Relaxed structures from a DFT study of As on O's site in SiO2 (P3221)

They can include metastable forms and reference structures, such as a clean host or a free molecule. Learned potentials proposed many of the starting structures, and made any amorphous part.

A periodic cell (AsO95Si48, charge +1), relaxed in HSE06:
144
Lattice="-12.4556 4.3147 0 -2.4911 -12.9442 0 7.4733 4.3147 10.9336" pbc="T T T"
Si -13.69 -6.333 0.021
Si -3.705 -6.348 0.021
As -9.483 -0.847 0.313
O -12.239 2.414 0.489
O -4.864 -10.533 0.744
O -12.27 -6.082 0.733
O -7.246 -6.075 0.745
O -4.724 -1.814 0.735
O -2.297 -6.083 0.757
O -9.881 1.245 0.843
O -7.214 -2.587 1.019
O -4.917 1.778 1.014
O -7.492 2.395 0.954
O -2.324 -11.099 1.119
O -9.755 -6.788 1.064
O -4.767 -6.797 1.14
O -2.234 -2.493 1.128
O -12.296 -2.522 1.186
Si -11.243 1.901 1.637
Si -3.753 -10.919 1.841
Si -11.16 -6.543 1.804
Si -1.285 -6.599 1.893
Si -6.181 -6.541 1.858
Si -3.657 -2.271 1.857
Si -6.229 2.017 1.899
Si -8.482 -2.245 1.951
O 0.629 -3.674 2.424
O -9.225 -3.596 2.38
O -1.765 -7.989 2.523
O -11.586 -7.927 2.499
O -6.649 -7.916 2.548
O -4.115 -3.647 2.554
O -1.642 0.644 2.585
O -10.831 3.096 2.613
O -6.568 0.643 2.674
O -3.676 -9.741 2.94
O -11.024 -5.401 2.935
O -6.026 3.218 2.94
O -6.047 -5.379 2.972
O -3.547 -1.118 2.977
O -1.135 -5.492 3.058
O -8.166 -1.381 3.245
Si -10.045 4.209 3.504
Si -10.068 -4.292 3.591
Si -2.668 -8.708 3.652
Si -7.583 -8.623 3.652
Si -5.061 -4.318 3.681
Si -0.184 -4.344 3.661
Si -2.604 -0.026 3.696
Si -7.422 -0.077 3.833
O -8.531 -7.524 4.345
O -10.959 -3.176 4.325
O -8.604 0.893 4.333
O 1.413 0.908 4.267
O -3.529 -7.604 4.441
O -5.947 -3.167 4.386
O -1.084 -3.247 4.412
O -3.535 1.095 4.384
O -9.158 3.452 4.606
O -1.687 -9.491 4.658
O -9.06 -4.968 4.653
O 0.911 -4.957 4.668
O -4.15 -5.059 4.783
O -1.707 -0.738 4.833
O -4.162 3.623 4.767
O -6.461 -0.624 5.002
Si -8.63 -6.325 5.416
Si 1.389 -6.305 5.415
Si -8.681 2.128 5.373
Si 1.299 2.097 5.368
Si -3.665 -6.411 5.514
Si -1.177 -2.085 5.536
Si -3.654 2.274 5.48
Si -6.075 -2.09 5.582
O -7.183 2.319 5.913
O -7.208 -6.094 6.138
O 0.29 -1.815 6.143
O -9.643 -1.738 6.117
O 2.716 2.398 6.072
O -2.243 -6.118 6.21
O -2.219 2.556 6.156
O -4.668 -1.951 6.334
O 0.311 -6.706 6.533
O 0.234 1.66 6.5
O -7.218 6.215 6.538
O -4.74 -6.852 6.636
O -7.204 -2.572 6.623
O 2.777 -2.531 6.585
O -4.698 1.846 6.638
O -2.162 -2.542 6.732
Si -6.201 2.101 7.163
Si -1.134 2.068 7.241
Si 3.796 2.074 7.228
Si -6.173 -6.531 7.293
Si -1.102 -6.526 7.27
Si 1.349 -2.254 7.278
Si -8.632 -2.221 7.279
Si -3.582 -2.305 7.461
O -1.439 -7.957 7.932
O 3.264 -7.864 7.994
O 0.862 -3.604 8.004
O 3.387 0.7 7.964
O -1.684 0.782 8.034
O -6.296 3.479 7.996
O -6.629 0.846 8.072
O -4.206 5.1 8.083
O -4.002 -3.635 8.277
O -0.882 3.263 8.301
O 3.874 3.266 8.319
O -1.019 -5.387 8.411
O -6.03 -5.328 8.356
O 3.978 -5.345 8.354
O 1.485 -1.078 8.369
O -3.509 -1.059 8.489
Si -5.408 4.428 8.924
Si 0.07 4.344 9.019
Si 2.29 -8.571 9.064
Si -0.094 -4.271 9.116
Si 2.435 0.015 9.067
Si -7.58 0.066 9.115
Si -5.128 -4.315 9.212
Si -2.571 0.059 9.158
O -6.313 5.554 9.628
O -0.814 5.574 9.621
O 1.321 -7.478 9.742
O 1.5 1.143 9.74
O -1.032 -3.149 9.798
O -6.079 -3.195 9.857
O 3.902 -3.2 9.852
O -3.478 1.172 9.919
O -4.824 3.489 10.096
O -6.652 -0.654 10.221
O 3.326 -0.669 10.223
O -1.603 -0.613 10.248
O 0.911 3.647 10.211
O 5.681 3.709 10.24
O 0.806 -4.957 10.265
O -4.411 -5.133 10.43
Si 6.175 2.303 10.841
Si 1.207 -6.376 10.912
Si -1.17 -2.007 10.931
Si 1.373 2.256 10.887
Si -4.013 2.355 10.861
Si -1.231 6.449 10.893

A periodic cell (AsO95Si48, net moment 1 μB), relaxed in HSE06:
144
Lattice="-12.4556 4.3147 0 -2.4911 -12.9442 0 7.4733 4.3147 10.9336" pbc="T T T"
Si -6.214 -10.686 0.011
Si -8.699 -6.366 0.013
Si -3.735 -6.367 0.016
Si -6.099 -2.081 0.007
As -9.597 -1.069 0.438
O -12.214 2.463 0.544
O -4.791 -10.437 0.718
O -12.255 -6.068 0.729
O -7.293 -6.098 0.744
O -4.651 -1.817 0.659
O -2.337 -6.108 0.762
O -7.219 2.588 0.765
O -2.291 -11.114 1.087
O -9.778 -6.867 1.101
O -4.812 -6.832 1.115
O -12.357 -2.72 1.089
O -4.772 1.741 1.125
O -9.718 1.906 1.055
O -7.044 -2.653 1.19
O -2.199 -2.519 1.155
Si -11.174 2.086 1.716
Si -3.71 -10.898 1.821
Si -11.188 -6.581 1.822
Si -6.215 -6.555 1.848
Si -1.262 -6.621 1.845
Si -3.64 -2.273 1.834
Si -8.474 -2.387 1.909
Si -6.176 2.034 1.861
O -11.606 0.698 2.419
O -11.696 -7.95 2.499
O -9.091 -3.769 2.467
O -4.132 -3.634 2.546
O -6.714 0.665 2.53
O -1.668 0.666 2.523
O -6.685 -7.923 2.551
O -1.781 -7.935 2.601
O 1.315 -1.061 2.83
O -0.993 -5.44 2.904
O -3.55 -1.108 2.948
O -3.608 -9.766 2.964
O -11.019 -5.464 2.974
O -6.049 -5.394 2.957
O -5.995 3.157 3.001
O -8.283 -1.398 3.177
Si -10.044 -4.364 3.63
Si -0.048 -4.32 3.563
Si -10.155 4.283 3.587
Si -2.694 -8.666 3.702
Si -7.573 -8.649 3.68
Si -5.088 -4.309 3.662
Si -7.543 -0.074 3.705
Si -2.596 -0.017 3.655
O -10.945 -3.211 4.303
O -0.981 -3.218 4.271
O -8.667 0.929 4.282
O -8.521 -7.567 4.401
O -3.639 -7.587 4.43
O -6 -3.17 4.35
O -3.511 1.092 4.382
O 1.412 1.063 4.363
O -9.234 3.488 4.641
O 0.917 -4.995 4.664
O -1.735 -9.369 4.79
O -9.111 -5.029 4.764
O -4.184 -5.039 4.786
O -1.663 -0.73 4.762
O -4.106 3.627 4.773
O -6.539 -0.592 4.861
Si 1.36 -6.356 5.405
Si -1.153 -2.107 5.423
Si -8.733 2.137 5.351
Si -8.651 -6.388 5.492
Si -3.718 -6.399 5.52
Si -6.116 -2.024 5.483
Si 1.283 2.22 5.479
Si -3.653 2.258 5.489
O -7.239 2.335 5.903
O -9.691 -1.793 6.149
O -2.275 -6.168 6.195
O -7.246 -6.131 6.235
O -4.678 -1.8 6.16
O 0.251 -1.836 6.16
O -2.24 2.518 6.213
O 2.712 2.511 6.159
O 0.256 -6.778 6.501
O -2.219 -2.651 6.504
O 2.739 -2.553 6.572
O -7.197 -2.499 6.586
O 0.24 1.742 6.613
O -4.75 1.835 6.595
O -7.251 6.124 6.589
O -4.766 -6.83 6.667
Si -6.243 2.105 7.141
Si -3.615 -2.335 7.24
Si -1.142 -6.567 7.271
Si 1.321 -2.272 7.284
Si -8.629 -2.231 7.278
Si -1.161 2.087 7.329
Si 3.784 2.082 7.285
Si -6.189 -6.577 7.37
O -4.178 -3.671 7.932
O -1.507 -7.947 8.024
O 3.333 -7.89 8.017
O 0.856 -3.617 8.034
O 3.321 0.717 7.996
O -6.673 0.835 8.032
O -6.316 3.473 7.991
O -1.669 0.77 8.098
O -4.183 5.016 8.108
O -1.03 -5.39 8.37
O 3.954 -5.358 8.359
O -3.41 -1.204 8.356
O 1.453 -1.088 8.368
O -0.971 3.304 8.372
O 3.919 3.266 8.372
O -6.056 -5.411 8.477
Si -5.38 4.343 8.963
Si 2.353 -8.58 9.1
Si -5.092 -4.286 9.108
Si -0.122 -4.295 9.123
Si -2.622 -0.034 9.114
Si 2.379 0.01 9.091
Si -7.596 0.06 9.102
Si -0.012 4.361 9.125
O -3.737 0.941 9.741
O -6.236 5.494 9.696
O 1.398 -7.474 9.777
O -6.014 -3.159 9.797
O -1.065 -3.174 9.796
O 3.883 -3.208 9.837
O 1.44 1.122 9.777
O -0.889 5.565 9.753
O -4.821 3.329 10.066
O -4.106 -4.911 10.22
O -6.658 -0.651 10.205
O 3.285 -0.685 10.23
O 0.754 -4.991 10.285
O -1.708 -0.667 10.28
O 0.843 3.613 10.281
O 5.731 3.676 10.262
Si -4.005 2.139 10.784
Si -6.187 -2.014 10.922
Si 6.231 2.276 10.881
Si -1.126 6.666 10.911

A periodic cell (AsO95Si48, charge -1), relaxed in HSE06:
144
Lattice="-12.4556 4.3147 0 -2.4911 -12.9442 0 7.4733 4.3147 10.9336" pbc="T T T"
Si -8.647 -6.401 0.001
Si -3.667 -6.403 -0.001
Si -11.18 -2.061 0.044
Si -6.152 -2.088 0.049
Si -13.674 -6.421 0.112
O -7.204 2.627 0.625
O -4.708 -10.446 0.689
O -12.195 -6.147 0.691
O -2.261 -6.1 0.72
O -7.248 -6.045 0.73
O -9.756 -1.773 0.734
O -12.219 2.492 0.705
O -4.762 -1.812 0.807
O -9.682 1.874 0.964
O -9.706 -6.835 1.144
O -4.758 -6.815 1.111
O -7.259 -2.542 1.125
O -2.259 -2.488 1.103
O -4.738 1.854 1.062
O -12.248 -2.545 1.159
O -2.217 -10.957 1.35
Si -11.075 2.033 1.746
Si -11.136 -6.579 1.828
Si -6.171 -6.525 1.829
Si -8.674 -2.247 1.825
Si -6.167 2.125 1.753
Si -3.718 -10.822 1.899
Si -1.209 -6.532 1.862
Si -3.643 -2.255 1.885
O -11.421 0.584 2.374
O -6.711 0.768 2.437
O -6.644 -7.889 2.548
O -9.136 -3.617 2.531
O -11.612 -7.932 2.557
O -1.754 -7.843 2.628
O -4.072 -3.638 2.589
O -1.685 0.74 2.571
O -11.029 -5.399 2.926
O -6.013 -5.366 2.937
O -1.026 -5.312 2.895
O 1.527 -1.157 2.895
O -8.542 -1.066 2.91
O -6.025 3.252 2.898
O -3.702 -9.637 2.989
O -3.49 -1.103 2.997
Si -0.001 -4.229 3.52
Si -7.584 -8.609 3.641
Si -10.092 -4.299 3.632
Si -7.606 0.057 3.579
Si -10.061 4.284 3.649
Si -2.691 -8.605 3.703
Si -5.053 -4.306 3.685
Si -2.573 0.015 3.712
O -0.761 -2.914 4.011
O -8.531 -7.51 4.343
O -11.021 -3.166 4.292
O -8.542 1.137 4.321
O 1.424 1.053 4.342
O -5.974 -3.169 4.351
O -3.55 1.107 4.391
O -3.641 -7.567 4.471
O -1.729 -9.381 4.738
O 0.81 -4.954 4.719
O -6.652 -0.64 4.66
O -4.187 -5.061 4.807
O -9.179 -4.996 4.767
O -1.596 -0.603 4.823
O -9.123 3.631 4.79
O -4.189 3.62 4.768
Si 1.285 -6.327 5.411
Si -6.173 -1.976 5.422
Si -1.006 -2.025 5.383
Si -8.691 -6.365 5.464
Si 1.264 2.211 5.453
Si -8.619 2.264 5.477
Si -3.676 2.273 5.494
Si -3.726 -6.395 5.572
O 0.51 -1.736 5.976
O -9.764 -1.75 6.143
O -7.16 2.501 6.121
O -7.288 -6.106 6.208
O -4.816 -1.585 6.165
O 2.684 2.508 6.161
O -2.25 2.559 6.187
O -2.293 -6.284 6.275
O 0.234 -6.85 6.505
O -7.293 -2.468 6.478
O 0.21 1.742 6.578
O -4.709 1.822 6.649
O -7.282 6.095 6.553
O -4.808 -6.782 6.702
O 2.863 -2.515 6.672
As -2.055 -3.286 6.851
Si -8.687 -2.24 7.234
Si 1.366 -2.245 7.241
Si -1.135 -6.66 7.322
Si -6.163 2.032 7.301
Si -1.202 2.034 7.3
Si 3.762 2.06 7.272
Si -6.26 -6.591 7.355
Si -3.883 -2.199 7.36
O -9.151 -3.619 7.935
O -1.527 -8.071 8.003
O 0.886 -3.611 7.96
O -6.667 0.665 7.985
O -1.733 0.695 8.005
O 3.294 0.704 7.995
O -4.239 4.942 7.979
O -4.828 -3.336 8.066
O 3.909 -5.432 8.381
O 1.421 -1.091 8.381
O -3.763 -0.98 8.448
O -6.1 3.167 8.448
O -1.009 3.182 8.421
O 3.927 3.223 8.376
O -0.906 -5.587 8.5
O -6.219 -5.506 8.547
Si 2.394 -8.629 9.075
Si -0.059 -4.324 9.065
Si -7.574 -0.061 9.105
Si -2.672 -0.022 9.11
Si 2.378 -0.023 9.104
Si -5.151 4.274 9.13
Si -0.038 4.267 9.107
Si -5.327 -4.325 9.197
O -0.942 5.436 9.743
O 1.468 -7.54 9.807
O -6.072 5.395 9.823
O -0.965 -3.319 9.935
O 3.979 -3.294 9.881
O -3.532 1.105 9.881
O 1.479 1.069 9.874
O -4.098 -4.983 10.025
O 0.964 -4.981 10.155
O -6.252 -3.477 10.207
O -6.632 -0.832 10.162
O -1.71 -0.78 10.166
O 3.34 -0.753 10.169
O 5.829 3.61 10.177
O -4.213 3.604 10.257
O 0.845 3.587 10.27
Si -1.121 6.638 10.802
Si 1.346 -6.349 10.89
Si 6.289 2.258 10.922

A periodic cell (AsO95Si48, charge +1), relaxed in DD-r2SCAN (41.7% exact exchange):
144
Lattice="-12.2604 4.2471 0 -2.4521 -12.7414 0 7.3562 4.2471 10.7833" pbc="T T T"
Si -13.46 -6.205 0.028
Si -3.644 -6.224 0.028
As -9.32 -0.824 0.318
O -12.016 2.389 0.444
O -4.728 -10.343 0.682
O -12.023 -5.972 0.68
O -2.231 -5.978 0.73
O -7.074 -5.948 0.68
O -4.587 -1.777 0.68
O -9.701 1.202 0.832
O -7.334 2.357 0.897
O -4.779 1.762 1.045
O -9.54 -6.654 1.09
O -7.039 -2.516 1.063
O -2.235 -10.923 1.153
O -4.654 -6.709 1.164
O -12.079 -2.481 1.204
O -2.151 -2.45 1.152
Si -11.064 1.852 1.6
Si -3.681 -10.761 1.813
Si -6.081 -6.455 1.825
Si -10.961 -6.44 1.777
Si -3.586 -2.253 1.835
Si -1.263 -6.51 1.88
Si -8.334 -2.214 1.944
Si -6.119 1.959 1.872
O -9.083 -3.561 2.325
O -11.404 -7.826 2.422
O 0.588 -3.647 2.35
O -1.765 -7.896 2.468
O -6.605 -7.822 2.46
O -4.079 -3.625 2.485
O -1.655 0.602 2.506
O -6.489 0.576 2.589
O -10.663 3.013 2.6
O -3.647 -9.625 2.94
O -10.877 -5.327 2.924
O -5.979 -5.334 2.967
O -3.519 -1.138 2.979
O -5.969 3.119 2.951
O -1.141 -5.433 3.059
O -8.092 -1.374 3.253
Si -9.902 4.157 3.445
Si -9.934 -4.203 3.543
Si -2.663 -8.565 3.613
Si -7.509 -8.482 3.6
Si -0.211 -4.259 3.611
Si -5.014 -4.246 3.632
Si -2.598 -0.016 3.647
Si -7.333 -0.069 3.783
O 1.367 0.949 4.149
O -8.445 -7.364 4.249
O -10.808 -3.06 4.228
O -8.48 0.941 4.239
O -3.516 -7.436 4.347
O -5.888 -3.077 4.291
O -1.101 -3.139 4.311
O -3.518 1.125 4.285
O -8.95 -4.839 4.632
O 0.878 -4.811 4.64
O -9.035 3.463 4.586
O -1.695 -9.294 4.652
O -4.121 3.625 4.731
O -4.114 -4.927 4.762
O -1.703 -0.667 4.806
O -6.381 -0.574 4.959
Si -8.495 -6.199 5.344
Si 1.387 -6.157 5.341
Si -8.529 2.138 5.303
Si 1.287 2.084 5.29
Si -3.603 -6.279 5.444
Si -3.59 2.276 5.399
Si -5.967 -2.031 5.503
Si -1.15 -2.015 5.458
O -7.029 2.31 5.805
O -7.054 -6 6.007
O 0.328 -1.774 6.016
O -9.439 -1.689 6.002
O 2.714 2.358 5.954
O -2.141 2.526 6.022
O -2.165 -6.007 6.085
O -4.542 -1.911 6.196
O 0.269 1.604 6.43
O 0.359 -6.572 6.483
O 2.78 -2.477 6.529
O -7.064 6.121 6.498
O -4.628 -6.736 6.59
O -7.043 -2.52 6.578
O -4.588 1.838 6.579
O -2.081 -2.492 6.674
Si -6.096 2.043 7.069
Si -1.106 2.013 7.127
Si 3.743 2.026 7.137
Si -6.078 -6.449 7.191
Si -1.068 -6.424 7.169
Si -8.487 -2.204 7.184
Si 1.338 -2.228 7.174
Si -3.515 -2.287 7.355
O -1.422 -7.855 7.782
O 3.188 -7.785 7.835
O 3.308 0.656 7.835
O 0.827 -3.579 7.85
O -1.707 0.74 7.876
O -6.547 0.759 7.901
O -4.183 4.981 7.929
O -6.24 3.357 7.968
O -3.97 -3.621 8.117
O -0.866 3.176 8.202
O 3.774 3.189 8.242
O -5.99 -5.277 8.277
O -1.034 -5.321 8.331
O 3.875 -5.308 8.299
O 1.427 -1.091 8.293
O -3.486 -1.081 8.413
Si -5.365 4.366 8.817
Si 2.223 -8.427 8.937
Si 0.061 4.279 8.883
Si -0.121 -4.183 8.987
Si 2.36 0.021 8.954
Si -7.491 0.064 8.991
Si -2.579 0.073 9.028
Si -5.084 -4.248 9.082
O -0.822 5.513 9.442
O -6.253 5.519 9.467
O 1.282 -7.301 9.568
O -1.037 -3.034 9.62
O 1.438 1.167 9.581
O -6.004 -3.102 9.694
O 3.824 -3.092 9.671
O -3.487 1.2 9.734
O -4.767 3.518 10.035
O -6.575 -0.595 10.127
O 3.233 -0.612 10.135
O -1.609 -0.534 10.139
O 0.907 3.643 10.09
O 5.562 3.699 10.133
O 0.765 -4.822 10.158
O -4.368 -5.03 10.308
Si 1.372 2.256 10.74
Si 6.08 2.299 10.693
Si -3.961 2.351 10.725
Si -1.205 6.36 10.724
Si 1.207 -6.235 10.759
Si -1.133 -1.923 10.772

A periodic cell (AsO95Si48, net moment 1 μB), relaxed in DD-r2SCAN (41.7% exact exchange):
144
Lattice="-12.2604 4.2471 0 -2.4521 -12.7414 0 7.3562 4.2471 10.7833" pbc="T T T"
Si -6.09 -10.484 0.016
Si -8.541 -6.233 0.01
Si -3.665 -6.244 0.022
Si -5.98 -2.02 0.011
As -9.412 -1.057 0.449
O -11.977 2.441 0.505
O -4.523 -1.791 0.621
O -4.656 -10.258 0.677
O -12.004 -5.961 0.682
O -7.122 -5.981 0.691
O -2.257 -6.008 0.726
O -7.048 2.552 0.718
O -2.197 -10.939 1.12
O -9.565 -6.755 1.122
O -4.69 -6.736 1.141
O -12.124 -2.691 1.106
O -9.518 1.899 1.078
O -6.88 -2.598 1.211
O -2.111 -2.475 1.178
O -4.637 1.723 1.15
Si -10.983 2.045 1.693
Si -3.63 -10.748 1.803
Si -10.987 -6.49 1.797
Si -6.104 -6.468 1.823
Si -1.232 -6.541 1.828
Si -3.561 -2.259 1.815
Si -6.057 1.985 1.836
Si -8.31 -2.373 1.907
O -11.523 -7.854 2.427
O -8.93 -3.751 2.43
O -11.442 0.66 2.352
O -1.782 -7.854 2.533
O -6.614 -7.83 2.477
O -4.075 -3.617 2.485
O -6.616 0.618 2.462
O -1.66 0.615 2.452
O 1.276 -1.073 2.829
O -0.989 -5.394 2.912
O -3.513 -1.127 2.949
O -3.57 -9.661 2.978
O -10.855 -5.403 2.965
O -5.974 -5.343 2.955
O -5.927 3.074 2.998
O -8.164 -1.403 3.179
Si -0.066 -4.244 3.517
Si -10.011 4.226 3.538
Si -7.485 -8.508 3.632
Si -9.899 -4.289 3.592
Si -5.025 -4.24 3.617
Si -2.575 -0.013 3.609
Si -2.676 -8.531 3.664
Si -7.435 -0.069 3.658
O -10.784 -3.108 4.203
O -0.992 -3.127 4.181
O -8.54 0.955 4.198
O -8.418 -7.404 4.312
O -3.609 -7.429 4.344
O -5.921 -3.083 4.263
O -3.475 1.118 4.289
O 1.376 1.1 4.263
O 0.895 -4.86 4.639
O -9.097 3.483 4.617
O -1.65 -0.674 4.738
O -4.061 3.619 4.743
O -1.719 -9.171 4.775
O -8.997 -4.906 4.76
O -4.135 -4.918 4.765
O -6.441 -0.542 4.824
Si 1.367 -6.222 5.331
Si -8.57 2.134 5.282
Si -8.498 -6.264 5.431
Si -5.994 -1.966 5.411
Si -1.111 -2.046 5.352
Si 1.289 2.214 5.408
Si -3.576 2.253 5.415
Si -3.643 -6.276 5.454
O -7.071 2.313 5.788
O -9.477 -1.754 6.03
O -4.541 -1.767 6.033
O 0.313 -1.802 6.03
O 2.731 2.475 6.041
O -2.186 -6.063 6.072
O -7.073 -6.035 6.112
O -2.149 2.49 6.089
O 0.312 -6.662 6.451
O -2.119 -2.597 6.468
O 2.761 -2.503 6.524
O -7.023 -2.449 6.541
O -4.626 1.818 6.544
O -4.635 -6.724 6.626
O 0.295 1.712 6.557
O -7.077 6.026 6.562
Si -6.128 2.046 7.045
Si -3.537 -2.317 7.144
Si -1.099 -6.477 7.172
Si 1.326 -2.253 7.184
Si -8.471 -2.217 7.183
Si -1.12 2.035 7.227
Si 3.745 2.031 7.198
Si -6.073 -6.493 7.276
O -4.132 -3.65 7.783
O -1.492 -7.856 7.878
O 3.266 -7.812 7.867
O 0.833 -3.6 7.881
O -1.665 0.715 7.937
O 3.248 0.669 7.861
O -6.583 0.758 7.872
O -6.249 3.363 7.943
O -4.141 4.903 7.969
O -1.03 -5.338 8.297
O 3.868 -5.321 8.299
O -3.392 -1.224 8.292
O 1.405 -1.108 8.296
O -0.963 3.214 8.296
O 3.831 3.183 8.304
O -5.982 -5.354 8.397
Si -5.324 4.279 8.857
Si 2.298 -8.439 8.979
Si -5.031 -4.212 8.981
Si -0.132 -4.22 8.998
Si -2.609 -0.029 8.987
Si 2.314 0.013 8.976
Si -7.498 0.058 8.98
Si -0.019 4.298 9.001
O -6.161 5.456 9.54
O 1.366 -7.306 9.611
O -5.935 -3.066 9.631
O -1.058 -3.075 9.623
O -3.702 0.978 9.566
O 1.39 1.145 9.617
O -0.886 5.513 9.589
O 3.807 -3.106 9.659
O -4.758 3.335 10.001
O -4.047 -4.789 10.104
O -6.573 -0.594 10.113
O 3.206 -0.629 10.139
O 0.736 -4.862 10.181
O -1.705 -0.608 10.172
O 0.842 3.605 10.171
O 5.628 3.666 10.16
Si -3.938 2.128 10.649
Si 6.15 2.272 10.738
Si -6.068 -1.955 10.779
Si -1.087 6.59 10.759

A periodic cell (AsO95Si48, charge -1), relaxed in DD-r2SCAN (41.7% exact exchange):
144
Lattice="-12.2604 4.2471 0 -2.4521 -12.7414 0 7.3562 4.2471 10.7833" pbc="T T T"
Si -8.487 -6.283 0.006
Si -10.985 -2.013 0.042
Si -13.445 -6.282 0.111
Si -6.035 -2.028 0.052
O -4.57 -10.296 0.646
O -11.953 -6.052 0.638
O -11.963 2.442 0.65
O -7.032 2.581 0.575
O -2.169 -6.012 0.664
O -7.074 -5.944 0.683
O -9.541 -1.757 0.671
O -4.625 -1.784 0.754
O -9.463 1.824 1.001
O -4.624 -6.717 1.141
O -2.16 -2.459 1.127
O -4.606 1.816 1.102
O -9.499 -6.716 1.175
O -11.999 -2.495 1.189
O -7.082 -2.512 1.156
O -2.122 -10.79 1.375
Si -10.874 1.971 1.726
Si -6.053 2.065 1.732
Si -10.946 -6.492 1.802
Si -6.053 -6.45 1.806
Si -1.173 -6.449 1.838
Si -8.517 -2.241 1.796
Si -3.63 -10.685 1.874
Si -3.559 -2.249 1.859
O -11.256 0.534 2.322
O -6.627 0.714 2.369
O -11.446 -7.845 2.482
O -6.561 -7.814 2.468
O -9.012 -3.608 2.453
O -4.024 -3.628 2.518
O -1.66 0.674 2.496
O -1.742 -7.758 2.56
O -10.891 -5.347 2.922
O -5.939 -5.33 2.942
O -1.041 -5.254 2.89
O 1.491 -1.177 2.886
O -8.434 -1.094 2.904
O -5.961 3.16 2.896
O -3.659 -9.536 2.983
O -3.443 -1.133 2.998
Si -0.025 -4.161 3.477
Si -7.519 0.055 3.527
Si -7.489 -8.478 3.588
Si -9.958 -4.231 3.58
Si -4.994 -4.243 3.637
Si -9.919 4.216 3.599
Si -2.672 -8.473 3.655
Si -2.539 0.007 3.661
O -0.759 -2.829 3.922
O -8.413 -7.353 4.248
O -10.862 -3.07 4.193
O -5.901 -3.08 4.248
O -8.442 1.157 4.224
O -3.498 1.121 4.296
O 1.382 1.068 4.253
O -3.615 -7.411 4.37
O -6.577 -0.587 4.636
O -1.722 -9.198 4.72
O -9.057 -4.879 4.734
O 0.769 -4.837 4.697
O -4.138 3.597 4.732
O -4.14 -4.941 4.786
O -1.564 -0.555 4.787
O -8.985 3.618 4.755
Si 1.281 -6.204 5.34
Si -0.961 -1.97 5.302
Si -6.069 -1.925 5.346
Si -8.536 -6.241 5.389
Si 1.259 2.192 5.385
Si -8.467 2.25 5.398
Si -3.598 2.255 5.417
Si -3.651 -6.279 5.499
O 0.551 -1.716 5.877
O -9.563 -1.708 6.026
O -4.7 -1.559 6.049
O -6.998 2.455 5.995
O 2.69 2.465 6.046
O -2.204 -6.21 6.148
O -7.12 -6.002 6.087
O -2.165 2.527 6.072
O -7.137 -2.436 6.424
O 0.291 -6.761 6.455
O 0.253 1.704 6.53
O -7.113 5.998 6.503
O 2.867 -2.469 6.611
O -4.586 1.782 6.585
O -4.684 -6.681 6.653
As -1.978 -3.228 6.764
Si -8.54 -2.227 7.138
Si -1.093 -6.591 7.225
Si 1.368 -2.236 7.151
Si -6.049 1.969 7.192
Si -1.171 1.978 7.205
Si 3.722 1.998 7.175
Si -6.147 -6.51 7.254
Si -3.819 -2.196 7.25
O -9.037 -3.604 7.788
O 0.891 -3.604 7.835
O -6.579 0.606 7.831
O 3.231 0.639 7.847
O -4.193 4.824 7.827
O -1.512 -7.994 7.873
O -4.759 -3.355 7.887
O -1.744 0.645 7.856
O 3.833 -5.395 8.313
O 1.38 -1.114 8.306
O 3.846 3.121 8.308
O -0.894 -5.54 8.413
O -3.734 -1.026 8.373
O -6.023 3.071 8.356
O -1.012 3.088 8.351
O -6.146 -5.466 8.466
Si -0.063 -4.27 8.948
Si 2.338 -8.505 8.954
Si -7.482 -0.05 8.98
Si -2.661 -0.033 8.985
Si 2.316 -0.018 8.982
Si -5.09 4.197 8.998
Si -0.059 4.199 8.991
Si -5.275 -4.26 9.065
O -0.95 5.393 9.562
O 1.425 -7.403 9.65
O 3.88 -3.181 9.683
O -3.514 1.107 9.714
O 1.432 1.112 9.685
O -5.997 5.334 9.653
O -0.961 -3.25 9.784
O -4.071 -4.863 9.944
O -6.195 -3.351 10
O 0.944 -4.879 10.059
O -6.553 -0.739 10.086
O -1.695 -0.738 10.054
O 3.256 -0.683 10.091
O -4.156 3.578 10.138
O 5.734 3.584 10.069
O 0.804 3.581 10.187
Si -1.084 6.553 10.656
Si 1.351 -6.244 10.752
Si 3.761 -2.028 10.782
Si 6.218 2.233 10.769
